Relaxed surfaces of TiCr2O8 (P213)

Miller indices refer to the conventional cell with roughly a = 8.5 Å. A slab's termination, or an adsorbate's site, needn't be the most stable one. Unless it was free, the lattice is the bulk crystal's, which may come from another functional.

A (100) slab (16 Cr, 64 O and 8 Ti atoms), relaxed in r2SCAN+rVV10:
88
Lattice="8.5469 0 0 0 8.5469 0 0 0 32.8488" pbc="T T F"
O 2.416 6.745 7.299
O 3.139 1.04 7.429
O 0.728 4.87 7.58
Cr 1.604 5.915 8.345
Cr 2.853 1.15 8.957
O 1.135 1.104 9.23
O 0.572 7.005 9.243
O 2.709 5.107 9.4
O 3.618 2.6 9.541
O 3.491 8.465 9.703
O 6.758 7.945 10.176
Ti 0.091 8.467 10.188
O 8.464 3.999 10.272
Ti 4.035 4.205 10.28
O 4.871 6.033 10.48
O 5.883 3.603 10.676
O 7.683 1.605 10.935
Cr 7.437 3.211 11.143
Cr 5.893 7.032 11.274
O 1.775 1.911 11.84
O 0.751 7.886 11.806
O 3.365 4.029 11.966
O 6.898 6.151 12.087
O 5.079 8.004 12.408
Cr 2.688 2.711 12.822
O 7.726 3.592 12.789
O 3.845 1.683 13.403
Cr 1.141 7.387 13.376
O 0.748 5.788 13.585
O 2.751 7.638 13.617
O 1.748 3.321 14.008
Ti 4.461 8.494 14.108
Ti 8.499 4.171 14.371
O 0.333 8.257 14.388
O 6.103 0.757 14.564
O 4.447 4.392 14.571
O 6.957 4.99 15.114
O 5.027 6.918 15.055
O 8.152 2.468 15.181
Cr 5.333 5.314 15.466
O 3.562 0.727 15.803
Cr 6.975 1.482 15.803
O 0.896 4.64 16.056
O 2.551 6.643 16.211
O 5.996 2.37 16.638
O 7.651 0.366 16.793
O 4.984 5 17.046
Cr 1.572 5.755 17.046
Cr 3.213 1.04 17.383
O 1.589 0.716 17.735
O 0.395 6.741 17.668
O 3.52 2.645 17.794
O 4.1 0.119 18.278
O 2.444 5.03 18.285
O 8.214 3.984 18.461
Ti 0.048 8.444 18.478
Ti 4.086 4.22 18.741
O 6.799 7.594 18.841
O 5.795 3.364 19.232
O 7.799 1.515 19.263
O 4.702 5.956 19.446
Cr 7.406 3.114 19.473
Cr 5.859 6.985 20.026
O 0.821 7.866 20.06
O 3.468 3.731 20.441
O 1.648 1.877 20.762
O 5.182 8.303 20.883
O 7.796 3.612 21.042
O 6.772 6.184 21.009
Cr 2.653 2.758 21.574
Cr 1.11 7.484 21.706
O 0.863 5.878 21.914
O 2.664 7.877 22.173
O 3.676 1.759 22.369
O 0.083 8.273 22.576
Ti 4.512 8.479 22.568
O 1.789 3.672 22.673
Ti 8.456 4.194 22.661
O 5.056 4.192 23.145
O 4.929 6.874 23.308
O 5.838 0.834 23.448
O 7.975 2.731 23.605
O 7.411 5.377 23.619
Cr 5.694 5.424 23.892
Cr 6.943 1.642 24.504
O 7.819 0.596 25.269
O 5.408 5.313 25.42
O 6.131 2.472 25.549

A (111) slab (24 Cr, 96 O and 12 Ti atoms), relaxed in r2SCAN+rVV10 with the first 67 atoms held:
132
Lattice="12.0871 0 0 6.0436 10.4678 0 0 0 30.9602" pbc="T T F"
O 13.045 3.241 12.285
O 8.371 8.018 12.285
O 14.845 9.677 12.285
Cr 4.526 0.876 12.426
Cr 9.065 3.482 12.426
Cr 4.539 6.11 12.426
O 3.252 1.612 12.946
O 9.065 2.01 12.946
O 5.814 6.846 12.946
O 12.087 6.979 13.322
O 5.404 0.337 13.741
O 9.093 4.512 13.741
O 3.633 5.619 13.741
O 6.044 3.489 13.761
Cr 12.944 2.995 13.924
Cr 8.209 8.229 13.924
Cr 15.109 9.712 13.924
O 12.781 1.379 14.272
O 6.891 9.177 14.272
O 16.59 10.379 14.272
O 11.668 3.731 14.445
O 15.109 8.24 14.445
O 9.484 8.965 14.445
O 7.848 0.064 14.703
O 2.175 3.639 14.703
O 8.107 6.765 14.703
Cr 12.087 6.979 14.882
Cr 6.044 3.489 15.323
Ti 0 0 15.433
O 10.73 6.163 15.416
O 13.472 6.211 15.416
O 12.059 8.562 15.416
Ti 6.104 0.035 15.532
Ti 3.022 5.164 15.532
Ti 9.005 5.269 15.532
O 6.308 1.932 15.836
O 4.563 4.039 15.836
O 7.26 4.497 15.836
O 4.379 0.223 16.414
O 9.704 3.681 16.414
O 4.047 6.564 16.414
O 1.637 0.239 16.459
O 11.062 1.298 16.459
O 5.432 8.931 16.459
O 14.415 4.528 17.219
O 8.801 6.188 17.219
O 13.045 10.22 17.219
Cr 10.583 2.621 17.361
Cr 16.613 7.855 17.361
Cr 9.065 10.46 17.361
O 11.857 3.356 17.881
O 15.339 8.59 17.881
O 9.065 8.989 17.881
O 6.044 3.489 18.256
O 0 0 18.696
O 3.05 1.023 18.676
O 9.677 2.13 18.676
O 5.404 7.315 18.676
Cr 14.253 4.739 18.859
Cr 9.065 6.223 18.859
Cr 12.944 9.973 18.859
O 12.934 5.688 19.206
O 10.546 6.89 19.206
O 12.781 8.357 19.206
O 5.625 0.242 19.379
O 9.065 4.75 19.379
O 3.44 5.476 19.379
O 8.007 0.988 7.254
O 2.895 3.04 7.254
O 7.228 6.44 7.254
O 0 0 8.395
O 12.087 6.979 8.354
Cr 8.241 1.229 8.778
Cr 2.988 2.716 8.778
Cr 6.902 6.522 8.778
O 3.036 1.154 8.975
O 9.57 2.053 8.975
O 5.524 7.261 8.975
O 6.928 2.13 9.418
O 4.424 3.403 9.418
O 6.778 4.935 9.418
O 13.632 3.335 9.567
O 8.159 7.462 9.567
O 14.47 10.139 9.567
Cr 0 0 9.946
Cr 12.087 6.979 9.906
Ti 6.044 3.489 10.327
O 12.129 5.387 10.434
O 10.688 7.738 10.434
O 13.445 7.81 10.434
O 11.848 1.567 10.494
O 16.893 9.477 10.494
O 7.521 9.891 10.494
Ti 12.19 3.457 10.678
Ti 8.986 8.651 10.678
Ti 15.086 8.828 10.678
O 10.414 3.698 11.435
O 15.765 7.17 11.435
O 10.083 10.068 11.435
O 5.427 1.937 11.563
O 7.697 3.731 11.563
O 5.007 4.8 11.563
O 8.199 0.138 19.716
O 2.064 3.298 19.716
O 7.868 7.031 19.716
Cr 6.044 3.489 19.826
Cr 0 0 20.271
Ti 3.001 1.719 20.367
Ti 9.098 1.739 20.367
O 7.349 2.595 20.374
O 4.616 2.806 20.374
O 6.166 5.067 20.374
Ti 6.032 7.01 20.367
Ti 12.087 6.979 20.528
O 10.607 0.558 20.803
O 1.223 1.002 20.803
O 6.3 8.907 20.803
O 3.757 0.477 21.431
O 9.795 3.015 21.431
O 11.318 5.513 21.412
O 4.578 6.975 21.431
O 13.741 7.045 21.412
O 11.202 8.378 21.412
O 6.35 0.192 22.206
Cr 10.092 4.591 22.187
O 3.035 4.873 22.206
O 8.746 5.403 22.206
Cr 15.153 6.444 22.187
Cr 11.017 9.9 22.187
O 10.535 4.322 23.659
O 15.164 6.963 23.659
O 10.562 9.651 23.659

A (201) slab (24 Cr, 96 O and 12 Ti atoms), relaxed in r2SCAN+rVV10 with the first 54 atoms held:
132
Lattice="8.5469 0 0 0 19.1114 0 0 0 28.3708" pbc="T T F"
O 3.568 6.538 11.844
Cr 5.805 1.768 12.003
O 6.04 13.896 12.039
O 5.018 8.995 12.106
O 2.433 10.908 12.142
O 6.706 0.558 12.407
O 0.745 2.472 12.443
Cr 1.531 9.699 12.545
O 1.767 16.682 12.51
O 7.842 4.929 12.704
O 3.529 13.289 13.073
O 8.135 15.269 13.142
O 2.507 8.532 13.212
Ti 0.043 17.143 13.249
O 8.384 7.426 13.303
Ti 4.231 7.664 13.287
O 0.705 18.973 13.283
O 5.059 2.333 13.376
Cr 7.016 14.063 13.373
O 4.436 17.273 13.448
O 5.883 6.663 13.528
O 0.412 10.238 13.648
Cr 1.064 1.435 13.714
Cr 7.483 6.218 13.706
O 7.761 12.626 13.745
O 1.841 4.645 13.788
O 2.664 1.56 14.177
O 6.938 17.551 14.194
O 3.488 6.486 14.626
O 6.114 14.466 14.583
O 4.686 8.874 14.723
Cr 3.21 12.894 14.665
Cr 5.337 17.676 14.657
O 1.609 12.448 14.843
O 0.163 1.838 14.923
Cr 2.742 5.049 14.998
O 0.786 16.779 14.995
O 4.979 0.139 15.087
Ti 4.316 1.969 15.122
Ti 8.504 11.448 15.084
O 4.111 11.685 15.068
O 3.861 3.843 15.229
O 6.78 10.58 15.158
O 7.802 5.822 15.297
O 3.568 14.183 15.666
Cr 5.805 9.413 15.826
O 6.04 2.429 15.861
O 5.018 16.64 15.928
O 2.433 18.553 15.964
O 6.706 8.203 16.229
O 1.767 5.215 16.332
O 0.745 10.116 16.265
Cr 1.531 17.343 16.367
O 7.842 12.573 16.527
O 0.875 1.64 7.212
O 2.453 3.46 8.013
O 6.299 6.196 8.163
Cr 1.757 2.118 8.408
O 1.194 13.313 8.369
O 3.041 0.907 8.663
O 8.382 7.799 8.839
O 1.067 10.746 9.087
O 8.46 18.128 9.103
O 2.842 6.31 9.284
Cr 7.275 6.469 9.349
O 7.032 16.027 9.385
O 5.8 18.414 9.535
Ti 8.501 9.397 9.637
Cr 1.471 12.397 9.598
Ti 4.159 0.03 9.768
O 0.718 2.446 9.761
O 8.016 5.024 9.829
O 4.18 9.838 9.767
Cr 7.277 17.485 9.906
O 6.822 9.955 10.128
O 1.468 15.773 10.092
O 3.095 12.732 10.158
O 4.35 4.483 10.299
O 3.137 17.783 10.477
Cr 3.163 5.479 10.574
O 6.463 7.052 10.571
O 0.468 12.78 10.746
Cr 5.268 10.059 10.856
O 4.479 1.278 11.018
Ti 0.188 3.71 11.014
O 1.753 4.589 11.07
Cr 2.523 16.337 11.082
O 0.771 8.997 11.213
O 3.762 15.21 11.212
O 6.76 2.88 11.293
O 5.133 11.598 11.427
Ti 4.268 13.383 11.459
O 7.748 17.393 11.557
O 3.475 1.719 16.814
Ti 8.541 5.729 16.912
O 0.86 7.514 16.944
O 2.487 16.232 17.078
O 8.035 3.902 17.159
O 5.044 10.115 17.157
Cr 6.796 2.774 17.288
O 6.026 14.522 17.301
Ti 4.461 15.402 17.357
O 0.205 17.833 17.353
Cr 0.995 9.053 17.515
O 4.741 6.331 17.625
O 2.189 12.059 17.799
Cr 7.436 13.633 17.797
O 7.41 1.329 17.894
O 0.077 14.628 18.071
O 7.368 6.379 18.213
O 2.548 9.157 18.242
O 5.742 3.339 18.279
Cr 3.004 1.627 18.465
O 3.743 14.087 18.542
O 8.454 9.274 18.604
O 4.992 16.666 18.61
Ti 8.432 19.081 18.603
Ti 4.228 9.714 18.734
O 1.527 0.697 18.836
Cr 5.745 6.714 18.773
O 2.758 3.084 18.986
Cr 3.001 12.642 19.022
O 7.115 12.801 19.087
O 4.186 0.983 19.268
O 5.34 8.365 19.284
O 4.108 11.312 19.532
O 7.315 18.204 19.708
O 5.467 5.798 20.002
Cr 6.03 16.993 19.962
O 2.025 12.915 20.208
O 6.726 15.652 20.357
O 5.149 17.471 21.159

A (100) slab (24 Cr, 96 O and 12 Ti atoms), relaxed in r2SCAN+rVV10 with the first 52 atoms held:
132
Lattice="8.5469 0 0 0 8.5469 0 0 0 41.3957" pbc="T T F"
Cr 7.016 1.531 15.819
O 3.529 0.705 15.897
O 0.786 4.686 16.055
O 2.433 6.706 16.128
O 6.114 2.433 16.72
O 7.761 0.412 16.794
O 5.018 4.979 16.952
Cr 1.531 5.805 17.03
Cr 3.21 1.064 17.497
O 3.568 2.664 17.816
O 0.412 6.78 17.776
O 1.609 0.745 17.856
O 2.507 5.059 18.149
O 4.111 0.163 18.398
Ti 8.504 8.504 18.518
Ti 4.231 4.316 18.604
O 8.384 4.111 18.724
O 6.78 7.761 18.973
O 7.842 1.609 19.306
O 5.883 3.529 19.266
O 4.686 6.04 19.347
Cr 7.483 3.21 19.625
Cr 5.805 7.016 20.092
O 0.745 7.842 20.17
O 3.488 3.861 20.328
O 1.841 1.841 20.402
O 6.706 6.114 20.994
O 5.059 8.135 21.068
O 7.802 3.568 21.225
Cr 2.742 2.742 21.303
Cr 1.064 7.483 21.771
O 3.861 1.767 22.049
O 0.705 5.883 22.09
O 2.664 7.802 22.129
O 1.767 3.488 22.422
O 0.163 8.384 22.672
Ti 4.316 0.043 22.792
Ti 0.043 4.231 22.877
O 4.436 4.436 22.997
O 6.04 0.786 23.247
O 6.938 5.018 23.54
O 8.135 2.507 23.62
O 4.979 6.938 23.579
Cr 5.337 5.337 23.898
O 3.529 0.705 24.444
Cr 7.016 1.531 24.366
O 0.786 4.686 24.602
O 2.433 6.706 24.675
O 7.761 0.412 25.341
O 6.114 2.433 25.267
O 5.018 4.979 25.499
Cr 1.531 5.805 25.577
O 2.389 6.848 7.249
O 3.105 1.159 7.402
O 0.767 4.92 7.539
Cr 1.609 5.995 8.3
Cr 2.835 1.23 8.935
O 1.124 1.155 9.227
O 0.532 7.059 9.186
O 2.75 5.221 9.347
O 3.583 2.683 9.542
O 3.505 8.541 9.646
O 8.466 4.068 10.21
O 6.729 7.999 10.242
Ti 0.055 8.507 10.152
Ti 4.03 4.285 10.263
O 5.879 3.694 10.628
O 4.821 6.118 10.609
O 7.68 1.683 10.893
Cr 7.438 3.289 11.09
Cr 5.85 7.132 11.375
O 0.756 7.911 11.745
O 1.802 1.922 11.886
O 3.326 4.085 11.938
O 6.851 6.267 12.214
O 5.034 8.129 12.474
O 7.749 3.677 12.726
Cr 2.695 2.781 12.836
Cr 1.099 7.451 13.336
O 3.87 1.803 13.474
O 0.79 5.837 13.549
O 2.686 7.794 13.632
O 1.75 3.401 14.014
Ti 4.374 0.065 14.193
Ti 8.515 4.236 14.335
O 0.2 8.283 14.3
O 4.443 4.463 14.451
O 6.059 0.798 14.665
O 6.942 5.078 15.006
O 4.981 6.964 15.045
O 8.132 2.501 15.084
Cr 5.328 5.369 15.363
Cr 3.219 1.095 26.033
O 0.415 6.774 26.312
O 1.605 0.804 26.39
O 3.566 2.691 26.35
O 2.488 5.071 26.731
O 4.104 0.19 26.944
O 8.347 4.01 27.096
Ti 0.032 8.509 27.061
Ti 4.173 4.339 27.203
O 6.797 7.674 27.382
O 7.757 1.563 27.847
O 5.861 3.521 27.764
O 4.677 6.076 27.922
Cr 7.448 3.178 28.06
Cr 5.852 7.054 28.56
O 0.798 7.951 28.669
O 3.513 3.855 28.922
O 1.696 1.994 29.182
O 6.745 6.195 29.509
O 5.221 8.358 29.457
O 7.791 3.638 29.65
Cr 2.696 2.858 30.02
Cr 1.108 7.563 30.305
O 0.867 5.957 30.502
O 3.726 1.845 30.786
O 2.668 7.968 30.767
Ti 4.517 0.012 31.133
O 1.818 3.726 31.153
Ti 8.491 4.234 31.243
O 0.081 8.342 31.186
O 5.042 4.268 31.75
O 4.964 6.957 31.854
O 5.797 0.948 32.049
O 8.015 2.785 32.21
O 7.422 5.428 32.168
Cr 5.712 5.503 32.461
Cr 6.938 1.722 33.096
O 7.78 0.647 33.857
O 5.442 5.433 33.994
O 6.158 2.575 34.146

A (111) slab (40 Cr, 160 O and 20 Ti atoms), relaxed in r2SCAN+rVV10 with the first 88 atoms held:
220
Lattice="12.0871 0 0 6.0436 10.4678 0 0 0 40.8293" pbc="T T F"
Ti 6.104 0.035 15.532
Ti 3.022 5.164 15.532
Ti 9.005 5.269 15.532
O 6.308 1.932 15.836
O 4.563 4.039 15.836
O 7.26 4.497 15.836
O 4.379 0.223 16.414
O 9.704 3.681 16.414
O 4.047 6.564 16.414
O 1.637 0.239 16.459
O 11.062 1.298 16.459
O 5.432 8.931 16.459
O 14.415 4.528 17.219
O 8.801 6.188 17.219
O 13.045 10.22 17.219
Cr 10.583 2.621 17.361
Cr 16.613 7.855 17.361
Cr 9.065 10.46 17.361
O 11.857 3.356 17.881
O 15.339 8.59 17.881
O 9.065 8.989 17.881
O 6.044 3.489 18.256
O 0 0 18.696
O 3.05 1.023 18.676
O 9.677 2.13 18.676
O 5.404 7.315 18.676
Cr 14.253 4.739 18.859
Cr 9.065 6.223 18.859
Cr 12.944 9.973 18.859
O 12.934 5.688 19.206
O 10.546 6.89 19.206
O 12.781 8.357 19.206
O 5.625 0.242 19.379
O 9.065 4.75 19.379
O 3.44 5.476 19.379
O 8.218 0.149 19.637
O 2.064 3.276 19.637
O 7.848 7.043 19.637
Cr 6.044 3.489 19.817
Cr 0 0 20.257
O 4.686 2.673 20.35
O 7.429 2.722 20.35
O 6.016 5.073 20.35
Ti 12.087 6.979 20.368
Ti 9.065 1.675 20.467
Ti 2.961 1.78 20.467
Ti 6.104 7.013 20.467
O 10.606 0.55 20.771
O 1.217 1.007 20.771
O 6.308 8.91 20.771
O 3.661 0.192 21.348
O 10.091 3.075 21.348
O 4.379 7.202 21.348
O 11.476 5.442 21.394
O 13.724 7.218 21.394
O 11.062 8.276 21.394
O 8.371 1.039 22.154
O 2.758 2.698 22.154
O 7.002 6.73 22.154
Cr 10.57 4.365 22.295
Cr 15.109 6.971 22.295
Cr 10.583 9.599 22.295
O 9.295 5.101 22.815
O 15.109 5.499 22.815
O 11.857 10.335 22.815
O 0 0 23.191
O 11.448 3.826 23.61
O 12.087 6.979 23.63
O 15.137 8.001 23.61
O 9.677 9.108 23.61
Cr 8.209 1.25 23.793
Cr 3.022 2.734 23.793
Cr 6.9 6.484 23.793
O 6.891 2.199 24.141
O 4.503 3.401 24.141
O 6.737 4.868 24.141
O 3.022 1.261 24.314
O 9.484 1.986 24.314
O 5.625 7.22 24.314
O 13.892 3.553 24.572
O 8.218 7.128 24.572
O 14.151 10.254 24.572
Cr 0 0 24.752
Cr 12.087 6.979 25.192
O 12.059 1.583 25.285
Ti 6.044 3.489 25.302
O 7.429 9.7 25.285
O 16.773 9.652 25.285
O 8.279 1.1 7.334
O 2.856 2.748 7.334
O 6.995 6.62 7.334
O 12.087 6.979 8.375
O 0 0 8.785
Cr 8.379 1.28 8.88
Cr 2.963 2.571 8.88
Cr 6.789 6.617 8.88
O 3.004 1.032 9.223
O 9.691 2.085 9.223
O 5.435 7.35 9.223
O 7.015 2.179 9.428
O 4.423 3.303 9.428
O 6.693 4.986 9.428
O 13.624 3.264 9.623
O 8.102 7.505 9.623
O 14.536 10.167 9.623
Cr 12.087 6.979 9.928
Cr 0 0 10.337
Ti 6.044 3.489 10.304
O 12.18 5.392 10.456
O 10.666 7.691 10.456
O 13.415 7.852 10.456
Ti 12.267 3.488 10.825
Ti 8.974 8.568 10.825
Ti 15.02 8.88 10.825
O 11.934 1.579 10.882
O 16.84 9.545 10.882
O 7.488 9.811 10.882
O 10.435 3.76 11.502
O 15.7 7.157 11.502
O 10.126 10.018 11.502
O 5.478 1.899 11.556
O 7.704 3.794 11.556
O 4.949 4.774 11.556
Cr 4.573 0.858 12.429
Cr 9.058 3.531 12.429
O 13.204 3.489 12.38
Cr 4.5 6.079 12.429
O 8.507 7.756 12.38
O 14.551 9.69 12.38
O 3.294 1.6 12.947
O 9.055 2.052 12.947
O 5.782 6.816 12.947
O 12.087 6.979 13.271
O 5.454 0.299 13.784
O 6.044 3.489 13.76
O 9.101 4.574 13.784
O 3.575 5.595 13.784
Cr 12.988 3.004 14.004
Cr 8.194 8.186 14.004
Cr 15.079 9.746 14.004
O 12.737 1.384 14.222
O 6.917 9.213 14.222
O 16.607 10.338 14.222
O 11.74 3.761 14.556
O 15.047 8.287 14.556
O 9.474 8.888 14.556
O 7.954 0.169 14.844
O 2.213 3.495 14.844
O 7.964 6.804 14.844
Cr 12.087 6.979 14.835
Cr 6.044 3.489 15.319
O 13.428 6.143 15.378
O 10.693 6.235 15.378
O 12.14 8.558 15.378
Ti 0 0 15.455
Ti 12.204 3.513 25.435
Ti 9.028 8.61 25.435
Ti 15.03 8.812 25.435
O 12.308 5.42 25.72
O 10.627 7.567 25.72
O 13.327 7.949 25.72
O 5.408 1.972 26.319
O 7.675 3.698 26.319
O 10.396 3.68 26.262
O 5.047 4.798 26.319
O 15.789 7.163 26.262
O 10.076 10.092 26.262
O 13.033 3.257 27.112
O 8.391 8.021 27.112
O 14.837 9.658 27.112
Cr 4.481 0.902 27.191
Cr 9.066 3.43 27.191
Cr 4.584 6.136 27.191
O 3.217 1.643 27.716
O 9.055 1.964 27.716
O 5.858 6.86 27.716
O 12.087 6.979 28.283
O 5.395 0.337 28.508
O 9.097 4.504 28.508
O 3.638 5.626 28.508
O 6.044 3.489 28.648
Cr 12.945 2.961 28.781
Cr 8.179 8.244 28.781
Cr 15.137 9.73 28.781
O 12.848 1.364 29.096
O 6.844 9.127 29.096
O 16.569 10.445 29.096
O 11.616 3.633 29.267
O 15.22 8.243 29.267
O 9.426 9.06 29.267
O 7.863 0.013 29.632
O 2.123 3.651 29.632
O 8.144 6.803 29.632
Cr 12.087 6.979 29.844
Ti 5.994 0.048 30.206
Cr 6.044 3.489 30.214
Ti 9.049 5.167 30.206
Ti 3.088 5.253 30.206
O 13.427 6.114 30.365
O 10.669 6.25 30.365
O 12.166 8.571 30.365
Ti 0 0 30.453
O 6.319 1.92 30.72
O 4.547 4.035 30.72
O 7.265 4.512 30.72
O 1.641 0.048 31.312
O 4.545 0.065 31.285
O 11.225 1.398 31.312
O 9.759 3.904 31.285
O 3.827 6.499 31.285
O 5.264 9.023 31.312
Cr 10.983 2.923 32.081
O 12.336 3.721 32.116
Cr 16.152 8.051 32.081
O 9.142 8.392 32.116
O 14.784 8.822 32.116
Cr 9.126 9.962 32.081
O 3.098 0.029 33.547
O 10.513 2.668 33.547
O 4.52 7.77 33.547
